Relaxed structures: P42/mmc PtS(100) on P-62m CaAgAs(0001)

4 cells of PtS(100) on 2 of CaAgAs(0001), with [010] along [2-1-10]; the film is strained by +3.3% and +1.6% in the plane and −2.1% along its normal. The learned potential PET-MAD placed the film on the substrate, for up to three pairs of terminations. DFT then relaxed up to 6 Å on each side of the interface, with the rest of the substrate held and the rest of the film rigid, and the same atoms of each slab alone.

The strained slab of P42/mmc PtS(100) alone (56 Pt and 56 S atoms), relaxed in r2SCAN+rVV10:
112
Lattice="-3.5902 6.2184 0 -10.7706 -6.2184 0 0 0 38.4" pbc="T T F"
Pt -9.988 -0.206 7.539
Pt -7.742 -4.094 7.741
Pt -11.684 -3.374 9.046
S -4.184 -1.115 8.977
Pt -6.395 -0.32 9.046
S -1.331 0.532 8.977
S -5.961 1.995 8.954
S -3.136 3.625 8.954
S -9.514 -4.208 9.101
S -6.758 -2.615 9.102
S -11.333 -1.112 9.11
S -8.53 0.507 9.11
Pt -13.488 -0.268 9.157
Pt -8.184 2.795 9.157
Pt -2.765 -0.279 10.609
Pt -4.541 2.797 10.607
Pt -9.912 -0.336 10.741
Pt -8.162 -3.367 10.768
S -9.537 -4.205 12.443
Pt -11.747 -3.414 12.428
S -6.751 -2.595 12.443
S -11.322 -1.104 12.437
S -4.107 -1.073 12.369
Pt -13.539 -0.304 12.399
Pt -6.329 -0.286 12.428
S -8.543 0.501 12.437
S -1.407 0.486 12.37
S -5.898 2.033 12.365
Pt -8.128 2.821 12.399
S -3.2 3.59 12.365
Pt -8.139 -3.408 14.105
Pt -9.934 -0.299 14.105
Pt -2.754 -0.299 14.105
Pt -4.549 2.811 14.105
S -9.511 -4.206 15.807
Pt -11.728 -3.412 15.806
S -6.765 -2.617 15.807
S -11.306 -1.096 15.807
S -4.126 -1.096 15.807
Pt -13.523 -0.303 15.806
Pt -6.343 -0.303 15.806
S -8.56 0.492 15.807
S -1.38 0.492 15.807
S -5.921 2.013 15.807
Pt -8.138 2.807 15.806
S -3.175 3.602 15.807
Pt -8.139 -3.408 17.507
Pt -9.934 -0.299 17.507
Pt -2.754 -0.299 17.507
Pt -4.549 2.811 17.507
S -9.511 -4.206 19.209
Pt -11.728 -3.412 19.208
S -6.765 -2.617 19.209
S -11.306 -1.096 19.209
S -4.126 -1.096 19.209
Pt -13.523 -0.303 19.208
Pt -6.343 -0.303 19.208
S -8.56 0.492 19.209
S -1.38 0.492 19.209
S -5.921 2.013 19.209
Pt -8.138 2.807 19.208
S -3.175 3.602 19.209
Pt -8.139 -3.408 20.91
Pt -9.934 -0.299 20.91
Pt -2.754 -0.299 20.91
Pt -4.549 2.811 20.91
S -9.511 -4.206 22.611
Pt -11.728 -3.412 22.61
S -6.765 -2.617 22.611
S -11.306 -1.096 22.611
S -4.126 -1.096 22.611
Pt -13.523 -0.303 22.61
Pt -6.343 -0.303 22.61
S -8.56 0.492 22.611
S -1.38 0.492 22.611
S -5.921 2.013 22.611
Pt -8.138 2.807 22.61
S -3.175 3.602 22.611
Pt -8.139 -3.408 24.311
Pt -9.934 -0.299 24.311
Pt -2.754 -0.299 24.311
Pt -4.549 2.811 24.311
S -9.496 -4.195 26.025
Pt -11.713 -3.401 25.987
S -6.777 -2.627 26.023
S -11.291 -1.086 26.025
S -4.141 -1.108 25.973
Pt -13.508 -0.292 25.987
Pt -6.355 -0.313 25.987
S -8.572 0.482 26.023
S -1.36 0.504 25.97
S -5.936 2.001 25.973
Pt -8.15 2.797 25.987
S -3.155 3.613 25.97
Pt -2.75 -0.299 27.653
Pt -4.545 2.81 27.653
Pt -8.138 -3.408 27.762
Pt -9.933 -0.299 27.762
Pt -11.745 -3.413 29.24
Pt -13.54 -0.303 29.24
Pt -6.324 -0.298 29.236
Pt -8.119 2.811 29.236
S -4.156 -1.118 29.295
S -1.345 0.519 29.295
S -5.951 1.991 29.295
S -3.14 3.628 29.295
S -9.547 -4.217 29.405
S -6.725 -2.601 29.402
S -11.342 -1.108 29.405
S -8.52 0.508 29.402
Pt -2.758 -0.286 30.82
Pt -4.553 2.824 30.82

The interface (36 Ag, 36 As, 36 Ca, 56 Pt and 56 S atoms), relaxed in r2SCAN+rVV10:
220
Lattice="-3.5902 6.2184 0 -10.7706 -6.2184 0 0 0 64" pbc="T T F"
As -14.301 -0.1 7.32
Ca -11.475 0.135 7.73
Ca -1.375 2.375 7.74
Ca -5.15 3.79 7.729
As -10.74 -2.059 9.523
As -3.619 2.053 9.523
Ag -9.848 -4.669 9.642
As -7.163 -4.124 9.605
As -3.618 -2.079 9.607
Ag -13.475 -1.53 9.596
Ag -1.806 -0.023 9.65
Ag -6.241 -1.631 9.704
Ag -9.01 0.036 9.797
Ag -6.297 1.601 9.796
Ca -8.676 -2.614 11.704
Ca -11.415 0.011 11.749
As -7.157 -0.042 11.668
Ca -4.171 -0.016 11.707
As -0.014 0.021 11.747
Ca -8.669 2.573 11.745
Ca -1.507 2.605 11.717
Ca -5.076 3.668 11.748
Ag -9.875 -4.667 13.848
As -7.18 -4.146 13.848
As -10.771 -2.073 13.848
As -3.59 -2.073 13.848
Ag -6.284 -1.552 13.848
Ag -8.972 0 13.848
Ag -1.792 0 13.848
Ag -6.284 1.552 13.848
As -3.59 2.073 13.848
Ag -2.694 4.667 13.848
Ca -8.666 -2.573 15.98
Ca -11.389 0 15.98
As -7.18 0 15.98
Ca -4.209 0 15.98
As 0 0 15.98
Ca -8.666 2.573 15.98
Ca -1.486 2.573 15.98
Ca -5.076 3.645 15.98
Ag -9.875 -4.667 18.112
As -7.18 -4.146 18.112
As -10.771 -2.073 18.112
As -3.59 -2.073 18.112
Ag -6.284 -1.552 18.112
Ag -8.972 0 18.112
Ag -1.792 0 18.112
Ag -6.284 1.552 18.112
As -3.59 2.073 18.112
Ag -2.694 4.667 18.112
Ca -8.666 -2.573 20.244
Ca -11.389 0 20.244
As -7.18 0 20.244
Ca -4.209 0 20.244
As 0 0 20.244
Ca -8.666 2.573 20.244
Ca -1.486 2.573 20.244
Ca -5.076 3.645 20.244
Ag -9.875 -4.667 22.376
As -7.18 -4.146 22.376
As -10.771 -2.073 22.376
As -3.59 -2.073 22.376
Ag -6.284 -1.552 22.376
Ag -8.972 0 22.376
Ag -1.792 0 22.376
Ag -6.284 1.552 22.376
As -3.59 2.073 22.376
Ag -2.694 4.667 22.376
Ca -8.666 -2.573 24.508
Ca -11.389 0 24.508
As -7.18 0 24.508
Ca -4.209 0 24.508
As 0 0 24.508
Ca -8.666 2.573 24.508
Ca -1.486 2.573 24.508
Ca -5.076 3.645 24.508
Ag -9.875 -4.667 26.64
As -7.18 -4.146 26.64
As -10.771 -2.073 26.64
As -3.59 -2.073 26.64
Ag -6.284 -1.552 26.64
Ag -8.972 0 26.64
Ag -1.792 0 26.64
Ag -6.284 1.552 26.64
As -3.59 2.073 26.64
Ag -2.694 4.667 26.64
Ca -8.601 -2.556 28.746
As -7.185 0.012 28.728
Ca -11.395 0.05 28.733
Ca -8.677 2.534 28.74
Ca -1.503 2.515 28.742
Ca -4.264 -0.12 28.777
As -0.069 -0.021 28.774
Ca -5.169 3.626 28.797
Ag -13.415 -1.574 30.593
Ag -9.875 -4.649 30.711
As -10.736 2.04 30.687
As -10.773 -2.062 30.844
Ag -1.966 -0.111 30.758
Ag -6.313 1.492 30.816
Ag -6.359 -1.609 30.86
As -3.618 2.017 30.924
As -7.31 4.033 30.908
Ag -9.01 0.01 30.965
Ca -8.43 -2.903 32.806
Ca -4.627 -0.31 33.139
S -1.152 -0.521 33.161
As -7.621 -0.244 33.172
S -2.945 2.535 33.162
S -11.097 -2.08 33.276
Pt -13.332 -1.39 33.362
Pt -11.456 -4.462 33.468
S -12.883 0.838 33.458
Ca -7.08 2.531 33.726
Pt -9.575 -0.974 34.711
Pt -2.515 -1.274 34.792
Pt -4.384 1.965 34.773
Pt -11.322 1.549 34.974
S -6.402 -3.471 36.489
S -10.94 -1.812 36.523
Pt -6.014 -1.125 36.529
S -8.224 -0.315 36.492
Pt -11.344 -4.131 36.64
S -3.794 -1.893 36.573
S -0.987 -0.232 36.631
S -5.58 1.2 36.563
S -2.763 2.876 36.623
S -9.217 -4.981 36.688
Pt -13.148 -1.037 36.736
Pt -7.797 1.993 36.655
Pt -7.778 -4.176 38.246
Pt -9.563 -1.081 38.22
Pt -4.175 2.013 38.24
Pt -2.403 -1.052 38.255
S -9.148 -4.982 39.956
Pt -11.365 -4.188 39.955
S -6.402 -3.393 39.956
S -10.943 -1.873 39.956
S -3.763 -1.873 39.956
Pt -13.16 -1.079 39.955
Pt -5.98 -1.079 39.955
S -8.197 -0.284 39.956
S -1.017 -0.284 39.956
S -5.558 1.237 39.956
Pt -7.775 2.03 39.955
S -2.812 2.825 39.956
Pt -7.777 -4.184 41.657
Pt -9.572 -1.075 41.657
Pt -2.391 -1.075 41.657
Pt -4.186 2.034 41.657
S -9.148 -4.982 43.359
Pt -11.365 -4.188 43.357
S -6.402 -3.393 43.358
S -10.943 -1.873 43.359
S -3.763 -1.873 43.359
Pt -13.16 -1.079 43.357
Pt -5.98 -1.079 43.357
S -8.197 -0.284 43.358
S -1.017 -0.284 43.358
S -5.558 1.237 43.359
Pt -7.775 2.03 43.357
S -2.812 2.825 43.358
Pt -7.777 -4.184 45.059
Pt -9.572 -1.075 45.059
Pt -2.391 -1.075 45.059
Pt -4.186 2.034 45.059
S -9.148 -4.982 46.761
Pt -11.365 -4.188 46.759
S -6.402 -3.393 46.76
S -10.943 -1.873 46.761
S -3.763 -1.873 46.761
Pt -13.16 -1.079 46.759
Pt -5.98 -1.079 46.759
S -8.197 -0.284 46.76
S -1.017 -0.284 46.76
S -5.558 1.237 46.761
Pt -7.775 2.03 46.759
S -2.812 2.825 46.76
Pt -7.777 -4.184 48.461
Pt -9.572 -1.075 48.461
Pt -2.391 -1.075 48.461
Pt -4.186 2.034 48.461
S -9.148 -4.982 50.163
Pt -11.365 -4.188 50.161
S -6.402 -3.393 50.163
S -10.943 -1.873 50.163
S -3.763 -1.873 50.163
Pt -13.16 -1.079 50.161
Pt -5.98 -1.079 50.161
S -8.197 -0.284 50.163
S -1.017 -0.284 50.163
S -5.558 1.237 50.163
Pt -7.775 2.03 50.161
S -2.812 2.825 50.163
Pt -7.783 -4.191 51.858
Pt -9.578 -1.082 51.858
Pt -2.384 -1.074 51.858
Pt -4.179 2.035 51.858
Pt -11.368 -4.19 53.51
S -6.381 -3.387 53.501
S -3.78 -1.887 53.501
Pt -13.163 -1.081 53.51
Pt -5.978 -1.083 53.538
S -8.176 -0.278 53.501
S -5.575 1.222 53.501
Pt -7.773 2.026 53.538
S -9.165 -4.993 53.57
S -10.96 -1.884 53.57
S -1.002 -0.277 53.571
S -2.797 2.833 53.571
Pt -7.676 -4.128 55.174
Pt -2.49 -1.14 55.175
Pt -9.471 -1.019 55.174
Pt -4.285 1.969 55.175
Pt -5.984 -1.076 56.706
Pt -7.779 2.033 56.706
S -6.374 -3.375 56.841
S -3.796 -1.888 56.841
S -8.169 -0.265 56.841
S -5.591 1.221 56.841

The strained slab of P42/mmc PtS(100) alone (56 Pt and 56 S atoms), relaxed in r2SCAN+rVV10:
112
Lattice="-3.5902 6.2184 0 -10.7706 -6.2184 0 0 0 38.4" pbc="T T F"
S -9.268 -5.114 7.423
S -11.064 -2.005 7.423
S -1.076 -0.385 7.423
S -2.871 2.725 7.423
Pt -11.455 -4.304 7.618
Pt -13.25 -1.195 7.618
Pt -7.952 -4.353 9.06
Pt -9.746 -1.245 9.06
Pt -2.393 -1.145 9.059
Pt -4.189 1.964 9.059
Pt -11.456 -4.304 10.547
Pt -13.251 -1.195 10.547
S -9.243 -5.099 10.703
S -6.475 -3.501 10.69
S -11.038 -1.99 10.703
S -3.87 -1.997 10.69
S -8.27 -0.392 10.69
S -1.103 -0.399 10.702
S -5.665 1.112 10.69
S -2.898 2.71 10.702
Pt -6.07 -1.195 10.78
Pt -7.865 1.915 10.78
Pt -7.863 -4.302 12.386
Pt -9.658 -1.193 12.386
Pt -2.482 -1.196 12.386
Pt -4.277 1.914 12.386
S -9.238 -5.098 14.097
Pt -11.455 -4.304 14.095
S -6.492 -3.509 14.097
S -11.033 -1.988 14.097
S -3.853 -1.988 14.097
Pt -13.25 -1.195 14.095
Pt -6.07 -1.195 14.095
S -8.287 -0.4 14.097
S -1.107 -0.4 14.097
S -5.648 1.121 14.097
Pt -7.865 1.915 14.095
S -2.902 2.71 14.097
Pt -7.867 -4.3 15.797
Pt -9.662 -1.191 15.797
Pt -2.481 -1.191 15.797
Pt -4.276 1.918 15.797
S -9.238 -5.098 17.499
Pt -11.455 -4.304 17.497
S -6.492 -3.509 17.499
S -11.033 -1.988 17.499
S -3.853 -1.988 17.499
Pt -13.25 -1.195 17.497
Pt -6.07 -1.195 17.497
S -8.287 -0.4 17.499
S -1.107 -0.4 17.499
S -5.648 1.121 17.499
Pt -7.865 1.915 17.497
S -2.902 2.71 17.499
Pt -7.867 -4.3 19.199
Pt -9.662 -1.191 19.199
Pt -2.481 -1.191 19.199
Pt -4.276 1.918 19.199
S -9.238 -5.098 20.901
Pt -11.455 -4.304 20.9
S -6.492 -3.509 20.901
S -11.033 -1.988 20.901
S -3.853 -1.988 20.901
Pt -13.25 -1.195 20.9
Pt -6.07 -1.195 20.9
S -8.287 -0.4 20.901
S -1.107 -0.4 20.901
S -5.648 1.121 20.901
Pt -7.865 1.915 20.9
S -2.902 2.71 20.901
Pt -7.867 -4.3 22.601
Pt -9.662 -1.191 22.601
Pt -2.481 -1.191 22.601
Pt -4.276 1.918 22.601
S -9.238 -5.098 24.303
Pt -11.455 -4.304 24.302
S -6.492 -3.509 24.303
S -11.033 -1.988 24.303
S -3.853 -1.988 24.303
Pt -13.25 -1.195 24.302
Pt -6.07 -1.195 24.302
S -8.287 -0.4 24.303
S -1.107 -0.4 24.303
S -5.648 1.121 24.303
Pt -7.865 1.915 24.302
S -2.902 2.71 24.303
Pt -7.873 -4.307 25.998
Pt -9.668 -1.198 25.998
Pt -2.474 -1.19 25.998
Pt -4.269 1.92 25.998
S -6.471 -3.503 27.641
S -3.87 -2.003 27.641
S -8.266 -0.394 27.641
S -5.665 1.106 27.641
S -9.255 -5.109 27.71
Pt -11.458 -4.306 27.65
S -11.05 -2 27.71
Pt -13.253 -1.197 27.65
Pt -6.068 -1.199 27.678
S -1.092 -0.392 27.711
Pt -7.863 1.91 27.678
S -2.887 2.717 27.711
Pt -7.766 -4.244 29.314
Pt -2.58 -1.256 29.315
Pt -9.561 -1.134 29.314
Pt -4.375 1.854 29.315
Pt -6.074 -1.192 30.847
Pt -7.869 1.917 30.847
S -6.464 -3.49 30.981
S -3.886 -2.004 30.981
S -8.259 -0.381 30.981
S -5.681 1.105 30.981
